Relaxed structures: P4/nmm BiOBr(001) on Pnma LaLuO3(100)

6 cells of BiOBr(001) on 2 of LaLuO3(100), with [110] along [001]; the film is strained by +4.1% and −0.4% in the plane and −2.0% along its normal. The learned potential PET-MAD placed the film on the substrate, for up to three pairs of terminations. DFT then relaxed up to 6 Å on each side of the interface, with the rest of the substrate held and the rest of the film rigid, and the same atoms of each slab alone.

The interface (36 Bi, 36 Br, 28 La, 28 Lu and 120 O atoms), relaxed in r2SCAN+rVV10:
248
Lattice="5.7778 0 0 0 16.5904 0 0 0 57.6" pbc="T T F"
O 3.693 0.135 7.1
O 3.691 4.013 7.101
O 3.693 8.43 7.1
O 3.691 12.308 7.101
O 0.62 2.074 7.645
O 0.62 10.369 7.645
La 2.971 6.224 7.743
La 2.971 14.519 7.743
Lu 5.632 0.097 7.998
Lu 5.629 4.053 7.997
Lu 5.632 8.392 7.998
Lu 5.629 12.348 7.997
La 2.863 2.076 8.103
La 2.863 10.371 8.103
O 5.24 6.221 8.152
O 5.24 14.517 8.152
O 1.671 4.697 9.138
O 1.673 7.745 9.137
O 1.671 12.993 9.138
O 1.673 16.04 9.137
O 4.712 0.478 9.822
O 4.71 3.668 9.821
O 4.712 8.773 9.822
O 4.71 11.963 9.821
O 2.211 2.074 10.605
La 0.128 6.221 10.591
O 2.211 10.37 10.605
La 0.128 14.516 10.591
Lu 2.869 0.005 10.902
Lu 2.869 4.143 10.904
Lu 2.869 8.3 10.902
Lu 2.869 12.438 10.904
O 3.552 6.222 11.158
O 3.552 14.517 11.158
La 5.707 2.074 11.263
La 5.707 10.369 11.263
O 1.131 4.659 12.11
O 1.131 7.784 12.11
O 1.131 12.954 12.11
O 1.131 16.079 12.11
O 4.02 0.511 12.738
O 4.02 3.636 12.738
O 4.02 8.807 12.738
O 4.02 11.931 12.738
O 0.673 2.074 13.632
La 2.809 6.221 13.624
O 0.673 10.369 13.632
La 2.809 14.517 13.624
Lu 0 0 13.913
Lu 0 4.148 13.913
Lu 0 8.295 13.913
Lu 0 12.443 13.913
La 2.969 2.074 14.203
O 5.105 6.221 14.195
La 2.969 10.369 14.203
O 5.105 14.517 14.195
O 1.758 4.659 15.088
O 1.758 7.784 15.088
O 1.758 12.954 15.088
O 1.758 16.079 15.088
O 4.647 0.511 15.716
O 4.647 3.636 15.716
O 4.647 8.807 15.716
O 4.647 11.931 15.716
O 2.216 2.074 16.61
La 0.08 6.221 16.602
O 2.216 10.369 16.61
La 0.08 14.517 16.602
Lu 2.889 0 16.892
Lu 2.889 4.148 16.892
Lu 2.889 8.295 16.892
Lu 2.889 12.443 16.892
La 5.698 2.074 17.18
O 3.562 6.221 17.173
La 5.698 10.369 17.18
O 3.562 14.517 17.173
O 1.131 4.659 18.066
O 1.131 7.784 18.066
O 1.131 12.954 18.066
O 1.131 16.079 18.066
O 4.02 0.511 18.695
O 4.02 3.636 18.695
O 4.02 8.807 18.695
O 4.02 11.931 18.695
O 0.673 2.074 19.588
La 2.809 6.221 19.581
O 0.673 10.369 19.588
La 2.809 14.517 19.581
Lu 0 0 19.869
Lu 0 4.148 19.869
Lu 0 8.295 19.869
Lu 0 12.443 19.869
La 2.969 2.074 20.159
O 5.105 6.221 20.151
La 2.969 10.369 20.159
O 5.105 14.517 20.151
O 1.758 4.659 21.045
O 1.758 7.784 21.045
O 1.758 12.954 21.045
O 1.758 16.079 21.045
O 4.614 0.546 21.623
O 4.614 11.897 21.623
O 4.623 3.668 21.663
O 4.623 8.775 21.663
La 0.049 6.221 22.533
La 0.08 14.517 22.512
O 2.234 2.087 22.661
O 2.234 10.356 22.662
Lu 2.914 0.008 22.845
Lu 2.914 12.434 22.845
Lu 2.891 4.163 22.873
Lu 2.891 8.279 22.873
O 3.552 14.517 23.111
La 5.656 2.089 23.157
O 3.547 6.221 23.19
La 5.656 10.354 23.157
O 1.078 12.88 23.897
O 1.078 16.153 23.897
O 1.074 4.626 23.994
O 1.075 7.815 23.994
O 4.141 0.539 24.593
O 4.142 11.904 24.592
O 4.093 3.641 24.651
O 4.093 8.802 24.651
O 0.522 2.075 25.645
O 0.522 10.368 25.644
La 2.973 14.516 25.565
La 2.894 6.221 25.664
Lu 0.176 12.53 25.706
Lu 0.176 16.502 25.706
Lu 0.119 4.231 25.801
Lu 0.119 8.211 25.8
La 2.828 2.089 26.009
La 2.828 10.353 26.007
O 5.25 14.516 26
O 5.148 6.221 26.179
O 2.122 12.624 26.547
O 2.122 16.408 26.548
O 2.035 4.276 26.7
O 2.036 8.166 26.698
Br 4.5 3.415 28.928
Br 4.499 9.04 28.928
Br 4.317 14.525 29.136
Br 1.448 0.769 29.222
Br 1.541 6.228 29.194
Br 1.447 11.689 29.224
Bi 1.495 3.477 30.6
Bi 4.394 6.228 30.631
Bi 1.495 8.98 30.603
Bi 4.434 0.698 30.688
Bi 4.434 11.762 30.688
Bi 1.562 14.525 30.668
O 0.058 4.841 31.833
O 2.992 4.845 31.833
O 0.057 7.616 31.833
O 2.993 7.612 31.833
O 0.057 2.106 31.867
O 2.978 2.1 31.86
O 0.058 10.353 31.867
O 2.977 10.36 31.859
O 0.064 13.137 31.88
O 2.955 13.146 31.877
O 0.064 15.912 31.88
O 2.956 15.903 31.876
Bi 1.526 6.228 33.03
Bi 1.536 0.725 33.071
Bi 4.402 3.475 33.08
Bi 4.401 8.982 33.08
Bi 1.536 11.734 33.072
Bi 4.43 14.524 33.104
Br 4.406 0.699 34.584
Br 1.518 3.464 34.584
Br 4.406 6.229 34.584
Br 1.518 8.994 34.584
Br 4.406 11.76 34.584
Br 1.518 14.525 34.584
Br 1.515 0.703 37.095
Br 4.404 3.468 37.095
Br 1.515 6.234 37.095
Br 4.404 8.998 37.095
Br 1.515 11.764 37.095
Br 4.404 14.529 37.095
Bi 4.402 0.702 38.611
Bi 1.513 3.467 38.611
Bi 4.402 6.232 38.611
Bi 1.513 8.997 38.611
Bi 4.402 11.762 38.611
Bi 1.513 14.527 38.611
O 0.07 2.083 39.828
O 2.958 2.084 39.831
O 0.07 4.85 39.831
O 2.959 4.848 39.828
O 0.07 7.614 39.828
O 2.958 7.615 39.831
O 0.07 10.38 39.831
O 2.959 10.379 39.828
O 0.07 13.144 39.828
O 2.958 13.145 39.831
O 0.07 15.91 39.831
O 2.959 15.909 39.828
Bi 1.519 0.705 41.049
Bi 4.408 3.47 41.049
Bi 1.519 6.235 41.049
Bi 4.408 9 41.049
Bi 1.519 11.765 41.049
Bi 4.408 14.53 41.049
Br 4.406 0.699 42.563
Br 1.518 3.464 42.563
Br 4.406 6.229 42.563
Br 1.518 8.994 42.563
Br 4.406 11.76 42.563
Br 1.518 14.525 42.563
Br 1.515 0.703 45.074
Br 4.404 3.468 45.074
Br 1.515 6.234 45.074
Br 4.404 8.998 45.074
Br 1.515 11.764 45.074
Br 4.404 14.529 45.074
Bi 4.39 0.704 46.588
Bi 1.501 3.469 46.588
Bi 4.39 6.234 46.588
Bi 1.501 8.999 46.588
Bi 4.39 11.764 46.588
Bi 1.501 14.529 46.588
O 0.064 2.087 47.804
O 2.953 2.086 47.804
O 0.064 4.851 47.804
O 2.953 4.852 47.804
O 0.064 7.617 47.804
O 2.953 7.616 47.804
O 0.064 10.381 47.804
O 2.953 10.382 47.804
O 0.064 13.147 47.804
O 2.953 13.146 47.804
O 0.064 15.911 47.804
O 2.953 15.912 47.804
Bi 1.508 0.707 49.014
Bi 4.397 3.472 49.014
Bi 1.508 6.237 49.014
Bi 4.397 9.002 49.014
Bi 1.508 11.767 49.014
Bi 4.397 14.532 49.014
Br 4.4 0.701 50.572
Br 1.511 3.466 50.572
Br 4.4 6.231 50.572
Br 1.511 8.996 50.572
Br 4.4 11.761 50.572
Br 1.511 14.526 50.572

The strained slab of P4/nmm BiOBr(001) alone (36 Bi, 36 Br and 36 O atoms), relaxed in r2SCAN+rVV10:
108
Lattice="5.7778 0 0 0 16.5904 0 0 0 34.56" pbc="T T F"
Br 1.553 0.694 6.538
Br 4.442 3.459 6.538
Br 1.553 6.224 6.538
Br 4.442 8.989 6.538
Br 1.553 11.754 6.538
Br 4.442 14.519 6.538
Bi 4.438 0.698 8.096
Bi 1.549 3.463 8.096
Bi 4.438 6.228 8.096
Bi 1.549 8.993 8.096
Bi 4.438 11.758 8.096
Bi 1.549 14.523 8.096
O 0.105 2.077 9.305
O 2.992 2.077 9.307
O 0.103 4.842 9.307
O 2.994 4.843 9.305
O 0.105 7.607 9.305
O 2.992 7.607 9.307
O 0.103 10.372 9.307
O 2.994 10.373 9.305
O 0.105 13.138 9.305
O 2.992 13.137 9.307
O 0.103 15.902 9.307
O 2.994 15.903 9.305
Bi 1.548 0.697 10.523
Bi 4.437 3.462 10.523
Bi 1.548 6.227 10.523
Bi 4.437 8.992 10.523
Bi 1.548 11.757 10.523
Bi 4.437 14.522 10.523
Br 4.439 0.694 12.033
Br 1.55 3.459 12.033
Br 4.439 6.224 12.033
Br 1.55 8.989 12.033
Br 4.439 11.754 12.033
Br 1.55 14.519 12.033
Br 1.548 0.698 14.545
Br 4.437 3.463 14.545
Br 1.548 6.228 14.545
Br 4.437 8.993 14.545
Br 1.548 11.758 14.545
Br 4.437 14.524 14.545
Bi 4.435 0.697 16.061
Bi 1.546 3.462 16.061
Bi 4.435 6.227 16.061
Bi 1.546 8.992 16.061
Bi 4.435 11.757 16.061
Bi 1.546 14.522 16.061
O 0.103 2.078 17.278
O 2.991 2.079 17.281
O 0.102 4.844 17.281
O 2.992 4.843 17.278
O 0.103 7.608 17.278
O 2.991 7.609 17.281
O 0.102 10.375 17.281
O 2.992 10.373 17.278
O 0.103 13.139 17.278
O 2.991 13.14 17.281
O 0.102 15.905 17.281
O 2.992 15.903 17.278
Bi 1.552 0.7 18.499
Bi 4.441 3.465 18.499
Bi 1.552 6.23 18.499
Bi 4.441 8.995 18.499
Bi 1.552 11.76 18.499
Bi 4.441 14.525 18.499
Br 4.439 0.694 20.013
Br 1.55 3.459 20.013
Br 4.439 6.224 20.013
Br 1.55 8.989 20.013
Br 4.439 11.754 20.013
Br 1.55 14.519 20.013
Br 1.548 0.698 22.524
Br 4.437 3.463 22.524
Br 1.548 6.228 22.524
Br 4.437 8.993 22.524
Br 1.548 11.758 22.524
Br 4.437 14.524 22.524
Bi 4.423 0.699 24.038
Bi 1.534 3.464 24.038
Bi 4.423 6.229 24.038
Bi 1.534 8.994 24.038
Bi 4.423 11.759 24.038
Bi 1.534 14.524 24.038
O 0.097 2.081 25.254
O 2.986 2.081 25.254
O 0.097 4.846 25.254
O 2.985 4.846 25.254
O 0.097 7.611 25.254
O 2.986 7.611 25.254
O 0.097 10.376 25.254
O 2.985 10.377 25.254
O 0.097 13.142 25.254
O 2.986 13.141 25.254
O 0.097 15.906 25.254
O 2.985 15.907 25.254
Bi 1.541 0.702 26.464
Bi 4.43 3.466 26.464
Bi 1.541 6.232 26.464
Bi 4.43 8.997 26.464
Bi 1.541 11.762 26.464
Bi 4.43 14.527 26.464
Br 4.433 0.696 28.022
Br 1.544 3.461 28.022
Br 4.433 6.226 28.022
Br 1.544 8.991 28.022
Br 4.433 11.756 28.022
Br 1.544 14.521 28.022
